Relaxed structures from a DFT study of one Nb atom on free-standing monolayer 1H-MoSe2 with two neighbouring empty Se columns

They can include metastable forms and reference structures, such as a clean host or a free molecule. Learned potentials proposed many of the starting structures, and made any amorphous part.

A slab (Mo27NbSe50, net moment 3 μB), relaxed in r2SCAN+rVV10:
78
Lattice="14.8664 8.5831 0 -14.8664 8.5831 0 0 0 17" pbc="T T F"
Se -2.25 15.809 6.749
Se -2.438 4.324 6.782
Se 0.749 4.261 6.779
Se -4.158 7.175 6.846
Se -0.827 7.179 6.835
Se -2.475 10.046 6.835
Se 0.85 10.019 6.836
Se -4.083 12.91 6.849
Se -0.736 12.939 6.82
Se 2.431 12.946 6.841
Se 4.084 4.205 6.884
Se -5.78 4.275 6.873
Se 7.439 4.299 6.881
Se 2.493 7.127 6.851
Se 5.823 7.14 6.886
Se -10.909 7.166 6.882
Se -7.503 7.161 6.876
Se 9.216 7.2 6.906
Se -12.68 9.827 6.858
Se -9.199 10.008 6.898
Se -5.82 10.034 6.87
Se 4.152 10.017 6.868
Se 7.5 10.014 6.891
Se 10.902 10.028 6.859
Se 5.759 12.879 6.88
Mo -0.45 16.343 8.368
Mo 3.956 2.296 8.534
Mo -2.335 2.443 8.493
Mo 0.583 2.353 8.458
Mo -7.45 5.245 8.527
Mo 2.436 5.198 8.491
Mo 5.766 5.217 8.53
Mo -4.122 5.255 8.489
Mo -0.834 5.251 8.474
Mo -12.693 7.935 8.517
Mo -9.184 8.104 8.533
Mo -5.817 8.116 8.514
Mo -2.486 8.135 8.491
Mo 0.836 8.111 8.492
Mo 4.143 8.097 8.518
Mo 7.505 8.109 8.538
Mo 10.968 8.15 8.525
Mo -7.484 10.971 8.531
Mo -4.12 10.996 8.503
Mo -0.795 10.989 8.487
Mo 2.474 10.987 8.503
Mo 5.807 10.965 8.532
Mo 9.182 10.954 8.535
Mo -5.723 13.848 8.52
Mo 4.068 13.845 8.522
Mo -2.371 13.882 8.465
Mo 0.824 13.999 8.482
Nb -0.884 1.057 10.083
Se 0.755 4.206 10.135
Se -4.138 7.168 10.15
Se -0.829 7.166 10.135
Se -2.46 10.043 10.15
Se -4.045 12.917 10.145
Se -0.74 12.943 10.136
Se 4.059 4.229 10.154
Se -5.758 4.298 10.162
Se -2.449 4.296 10.153
Se 7.448 4.303 10.174
Se 2.47 7.118 10.151
Se 5.808 7.142 10.173
Se -10.921 7.162 10.171
Se -7.487 7.164 10.175
Se 9.234 7.187 10.157
Se -9.196 10.008 10.173
Se -5.796 10.032 10.161
Se 0.836 10.017 10.151
Se 4.128 10.018 10.168
Se 7.497 10.017 10.186
Se 10.973 10.01 10.224
Se 2.399 12.946 10.158
Se 5.754 12.885 10.175
Se -2.105 15.797 10.182
Se 2.022 1.2 10.251

A slab (Mo27NbSe50, net moment 1 μB), relaxed in r2SCAN+rVV10:
78
Lattice="14.8664 8.5831 0 -14.8664 8.5831 0 0 0 17" pbc="T T F"
Se 0.701 4.277 6.765
Se -2.466 4.381 6.758
Se -10.843 7.072 6.801
Se -4.165 7.215 6.834
Se -0.844 7.208 6.84
Se -13.301 9.435 6.808
Se 0.839 10.021 6.846
Se -2.465 10.094 6.836
Se 2.5 12.879 6.827
Se -0.67 12.994 6.842
Se 4.015 4.148 6.891
Se -5.784 4.29 6.859
Se 7.435 4.303 6.868
Se 2.473 7.099 6.866
Se 5.815 7.113 6.877
Se -7.503 7.171 6.861
Se 9.243 7.215 6.899
Se 12.769 7.373 6.859
Se -9.281 9.992 6.893
Se 4.158 9.973 6.862
Se 7.5 9.994 6.876
Se -5.821 10.07 6.854
Se 10.868 10.065 6.854
Se 5.804 12.828 6.857
Se -4.011 12.982 6.865
Mo 0.399 2.454 8.444
Mo -0.232 16.785 8.374
Mo 3.85 2.239 8.528
Mo -2.412 2.539 8.493
Mo -7.446 5.244 8.512
Mo 2.39 5.159 8.503
Mo 5.739 5.187 8.512
Mo -4.141 5.298 8.48
Mo -0.868 5.283 8.482
Mo 9.156 5.285 8.508
Mo -12.577 7.631 8.484
Mo -9.207 8.083 8.51
Mo -5.826 8.149 8.496
Mo 0.821 8.113 8.501
Mo 4.142 8.063 8.517
Mo 7.508 8.093 8.527
Mo -2.498 8.175 8.488
Mo 10.969 8.207 8.532
Mo 2.496 10.945 8.506
Mo 5.82 10.93 8.524
Mo -7.515 10.97 8.502
Mo -4.111 11.04 8.494
Mo -0.786 11.026 8.499
Mo 9.155 10.972 8.531
Mo 4.142 13.775 8.512
Mo -2.265 13.968 8.478
Mo 0.997 13.954 8.495
Se 4.016 4.162 10.134
Se 7.439 4.295 10.146
Se -7.492 7.18 10.149
Se -4.159 7.212 10.141
Se -0.855 7.199 10.142
Se -13.074 9.592 10.117
Se -9.263 9.997 10.132
Se -5.812 10.068 10.139
Se -2.467 10.086 10.148
Se -3.994 12.976 10.121
Nb -1.056 1.186 10.17
Se 0.693 4.21 10.184
Se -5.769 4.322 10.155
Se -2.494 4.36 10.171
Se -10.861 7.081 10.206
Se 2.456 7.095 10.15
Se 5.806 7.104 10.161
Se 9.239 7.192 10.15
Se 0.831 10.019 10.157
Se 4.144 9.975 10.169
Se 7.493 9.996 10.183
Se 10.911 10.05 10.242
Se 5.803 12.84 10.178
Se 2.48 12.873 10.174
Se -0.682 12.991 10.155
Se -2.064 15.913 10.163

A slab (Mo27NbSe50, net moment 3 μB), relaxed in r2SCAN+rVV10:
78
Lattice="14.8664 8.5831 0 -14.8664 8.5831 0 0 0 17" pbc="T T F"
Se -2.388 4.29 6.709
Se -10.816 7.341 6.734
Se -13.988 8.972 6.677
Se 10.722 9.986 6.731
Se 0.911 4.051 6.767
Se 4.164 4.244 6.751
Se -5.77 4.324 6.784
Se 7.5 4.34 6.783
Se -0.761 7.096 6.795
Se 2.524 7.113 6.776
Se -7.439 7.219 6.775
Se -4.098 7.169 6.77
Se 5.832 7.184 6.774
Se 9.188 7.204 6.814
Se -2.433 10.02 6.775
Se 0.858 10.025 6.78
Se -9.113 10.081 6.759
Se -5.749 10.054 6.774
Se 4.123 10.062 6.769
Se 7.435 10.068 6.786
Se -4.052 12.921 6.788
Se -0.781 12.933 6.773
Se 2.395 13.031 6.784
Se 5.731 12.967 6.784
Se -2.237 15.848 6.85
Mo 1.413 2.205 8.432
Mo -2.667 2.441 8.408
Mo 4.083 2.371 8.424
Mo -0.749 5.128 8.415
Mo 2.527 5.162 8.419
Mo -7.442 5.308 8.423
Mo -4.08 5.258 8.419
Mo 5.826 5.266 8.427
Mo 9.155 5.286 8.445
Mo -5.756 8.142 8.426
Mo -2.435 8.095 8.427
Mo 0.882 8.09 8.424
Mo 4.163 8.128 8.423
Mo 7.478 8.146 8.441
Mo -9.11 8.202 8.425
Mo -12.192 8.604 8.403
Mo -7.405 11.014 8.431
Mo -4.084 10.99 8.435
Mo -0.791 10.972 8.438
Mo 2.477 11.033 8.426
Mo 5.76 11.03 8.425
Mo 9.097 11.002 8.439
Mo -2.402 13.872 8.446
Mo 4.056 13.969 8.42
Mo 10.819 8.181 8.497
Mo 0.707 13.982 8.467
Mo -0.311 16.203 8.461
Nb -1.505 1.014 10.053
Se 0.926 4.086 10.084
Se 4.158 4.245 10.091
Se -2.396 4.267 10.111
Se 7.484 4.332 10.086
Se -5.776 4.351 10.069
Se -0.76 7.089 10.052
Se 2.526 7.111 10.065
Se -7.443 7.217 10.07
Se -4.097 7.162 10.079
Se 5.814 7.179 10.085
Se 9.14 7.187 10.108
Se -10.827 7.313 10.091
Se -5.754 10.045 10.087
Se -2.434 10.006 10.091
Se 0.868 10.016 10.079
Se -9.123 10.077 10.099
Se 4.122 10.06 10.079
Se 7.413 10.074 10.082
Se -4.067 12.899 10.094
Se -0.785 12.908 10.133
Se 2.42 13.021 10.081
Se 5.729 12.971 10.058
Se 10.705 10.024 10.244
Se -2.315 15.769 10.192
Se -13.854 9.065 10.323

A slab (Mo27NbSe50, net moment 5 μB), relaxed in r2SCAN+rVV10:
78
Lattice="14.8664 8.5831 0 -14.8664 8.5831 0 0 0 17" pbc="T T F"
Se 0.842 0.507 6.773
Se 0.924 4.112 6.815
Se -2.453 4.333 6.791
Se 4.159 4.283 6.82
Se 2.516 7.13 6.845
Se -7.456 7.23 6.848
Se -4.133 7.191 6.837
Se 5.823 7.18 6.84
Se -10.846 7.314 6.805
Se -2.469 9.99 6.841
Se 4.127 10.033 6.841
Se -9.137 10.08 6.845
Se -5.769 10.07 6.842
Se 7.389 10.061 6.837
Se 10.664 10.058 6.774
Se -0.827 12.833 6.783
Se 2.471 12.929 6.802
Se 7.495 4.348 6.853
Se -5.807 4.352 6.858
Se -0.782 7.076 6.877
Se 9.181 7.222 6.861
Se 0.845 9.99 6.852
Se -4.041 12.944 6.858
Se 5.722 12.97 6.87
Se -2.115 15.94 6.898
Nb -1.206 0.845 8.499
Mo 1.489 2.354 8.501
Mo 4.055 2.44 8.501
Mo -2.748 2.525 8.5
Mo -0.776 5.112 8.501
Mo 2.514 5.209 8.501
Mo -7.46 5.327 8.502
Mo -4.124 5.309 8.502
Mo 5.827 5.281 8.501
Mo 9.166 5.309 8.501
Mo -2.465 8.086 8.502
Mo 0.869 8.077 8.502
Mo 4.161 8.116 8.501
Mo -9.13 8.172 8.502
Mo -5.78 8.162 8.502
Mo 7.465 8.154 8.501
Mo 10.839 8.223 8.5
Mo -12.138 8.591 8.501
Mo -0.824 10.926 8.502
Mo -7.414 11.024 8.502
Mo -4.096 11.002 8.501
Mo 2.489 10.982 8.502
Mo 5.747 11.02 8.501
Mo 9.019 11.004 8.501
Mo 0.774 13.659 8.5
Mo -2.349 13.878 8.5
Mo 4.032 13.951 8.501
Mo 0.029 15.808 8.5
Se 7.496 4.348 10.15
Se -5.806 4.351 10.145
Se -0.782 7.075 10.127
Se 9.181 7.222 10.14
Se -4.041 12.945 10.144
Se 5.721 12.97 10.133
Se -2.115 15.94 10.102
Se 0.84 0.508 10.227
Se 0.924 4.111 10.187
Se -2.453 4.332 10.212
Se 4.159 4.283 10.182
Se 2.516 7.129 10.158
Se -7.457 7.23 10.156
Se -4.132 7.191 10.167
Se 5.824 7.18 10.162
Se -10.847 7.315 10.198
Se -2.469 9.991 10.162
Se 0.845 9.99 10.152
Se 4.127 10.033 10.162
Se -9.138 10.081 10.157
Se -5.769 10.071 10.161
Se 7.389 10.061 10.165
Se 10.665 10.058 10.227
Se -0.827 12.834 10.219
Se 2.471 12.929 10.2

A slab (Mo27NbSe50, net moment 3 μB), relaxed in r2SCAN+rVV10:
78
Lattice="14.8664 8.5831 0 -14.8664 8.5831 0 0 0 17" pbc="T T F"
Se -2.347 15.613 6.642
Se -2.412 4.323 6.674
Se 0.963 4.348 6.689
Se 10.852 9.994 6.722
Se -5.776 4.301 6.785
Se 5.855 7.126 6.845
Se -4.159 7.178 6.788
Se -0.786 7.186 6.761
Se 2.569 7.173 6.802
Se 9.205 7.151 6.84
Se -2.475 10.019 6.795
Se 0.872 10.011 6.785
Se 4.184 10.026 6.798
Se 7.494 10.011 6.8
Se -4.102 12.839 6.822
Se -0.747 12.864 6.79
Se 2.456 12.94 6.756
Se 5.745 12.932 6.812
Se 4.133 4.196 6.909
Se -7.556 7.214 6.861
Se -11.057 7.351 6.892
Se -9.252 10.041 6.938
Se -5.829 10.02 6.853
Se -7.408 12.857 6.874
Se -0.441 1.192 7.018
Mo -0.437 16.067 8.225
Mo -2.356 2.408 8.311
Mo 1.233 2.503 8.341
Mo -4.078 5.239 8.395
Mo -0.779 5.239 8.363
Mo -2.465 8.105 8.431
Mo 0.885 8.108 8.435
Mo 10.962 8.118 8.416
Mo -0.787 10.938 8.448
Mo 2.513 10.984 8.44
Mo 9.187 10.952 8.418
Mo -2.406 13.788 8.447
Mo 0.852 13.878 8.441
Mo 5.823 5.235 8.531
Mo -7.449 5.265 8.454
Mo 2.53 5.291 8.481
Mo -5.816 8.105 8.482
Mo 4.197 8.127 8.476
Mo 7.527 8.115 8.474
Mo -7.46 10.963 8.545
Mo -4.115 10.95 8.488
Mo 5.823 10.991 8.451
Mo -5.707 13.818 8.497
Mo 4.035 13.89 8.459
Mo 3.973 2.355 8.636
Mo -12.695 7.965 8.643
Mo -9.243 8.144 8.552
Nb -0.402 0.979 9.679
Se -2.375 4.242 10.024
Se 10.969 10.023 10.048
Se -5.728 4.289 10.06
Se 0.835 4.261 10.051
Se -4.109 7.12 10.085
Se -0.793 7.124 10.052
Se -7.493 7.153 10.134
Se 2.525 7.192 10.132
Se 5.864 7.183 10.144
Se 9.263 7.197 10.093
Se -2.438 9.985 10.117
Se 0.874 10.001 10.096
Se 7.528 10.044 10.097
Se 4.177 10.05 10.112
Se -4.054 12.868 10.142
Se -0.741 12.873 10.109
Se 2.442 12.908 10.121
Se 5.754 12.909 10.092
Se -2.111 15.785 10.062
Se 4.133 4.306 10.197
Se -10.957 7.125 10.212
Se -9.156 10.017 10.227
Se -5.772 9.992 10.158
Se -7.375 12.887 10.176
Se -12.7 9.807 10.358

A slab (Mo27NbSe50, net moment 3 μB), relaxed in r2SCAN+rVV10:
78
Lattice="14.8664 8.5831 0 -14.8664 8.5831 0 0 0 17" pbc="T T F"
Se 2.725 12.82 6.705
Se -2.413 4.346 6.787
Se 4.113 4.319 6.807
Se -5.73 4.392 6.849
Se 2.475 7.149 6.846
Se -10.8 7.157 6.791
Se 5.795 7.168 6.828
Se 9.088 7.219 6.842
Se -4.083 7.256 6.843
Se -14.066 8.872 6.847
Se 4.181 9.989 6.837
Se 7.432 10.05 6.832
Se 10.657 10.119 6.764
Se 5.905 12.9 6.831
Se -4.106 12.965 6.794
Se 0.92 4.019 6.865
Se 7.447 4.331 6.852
Se -0.779 7.125 6.881
Se -7.448 7.256 6.861
Se 12.462 7.429 6.874
Se -9.231 10.068 6.856
Se -5.764 10.1 6.856
Se 0.855 10.089 6.854
Se -2.373 10.159 6.87
Se -0.629 13.309 6.906
Nb -1.269 0.747 8.499
Mo 1.607 2.213 8.499
Mo -2.706 2.512 8.5
Mo 3.946 2.516 8.499
Mo -0.781 5.126 8.499
Mo 2.482 5.223 8.499
Mo -7.377 5.326 8.5
Mo -4.063 5.342 8.5
Mo 5.803 5.288 8.499
Mo 9.127 5.308 8.499
Mo -12.548 7.472 8.5
Mo 0.855 8.15 8.499
Mo 4.155 8.095 8.499
Mo 7.427 8.144 8.5
Mo -9.168 8.162 8.5
Mo -5.757 8.19 8.5
Mo -2.425 8.192 8.499
Mo 10.672 8.28 8.499
Mo -7.464 11.015 8.499
Mo 2.56 10.954 8.5
Mo 5.816 10.992 8.5
Mo 9.046 11.045 8.5
Mo -4.078 11.091 8.499
Mo -0.709 11.17 8.499
Mo 1.411 13.751 8.5
Mo 4.265 13.812 8.5
Mo -2.587 13.962 8.498
Mo -0.401 15.498 8.498
Se 0.921 4.019 10.134
Se 7.447 4.331 10.145
Se -0.779 7.125 10.117
Se -7.448 7.256 10.139
Se 12.463 7.428 10.123
Se -9.23 10.068 10.143
Se -5.764 10.101 10.142
Se 0.854 10.089 10.145
Se -2.373 10.16 10.128
Se -0.63 13.308 10.091
Se -2.412 4.345 10.212
Se 4.114 4.319 10.19
Se -5.73 4.392 10.151
Se 2.475 7.149 10.152
Se -10.8 7.157 10.209
Se 5.795 7.167 10.171
Se 9.089 7.219 10.156
Se -4.083 7.256 10.156
Se -14.068 8.873 10.151
Se 4.181 9.988 10.163
Se 7.432 10.05 10.168
Se 10.657 10.119 10.236
Se 5.905 12.9 10.17
Se -4.106 12.965 10.203
Se 2.724 12.82 10.295
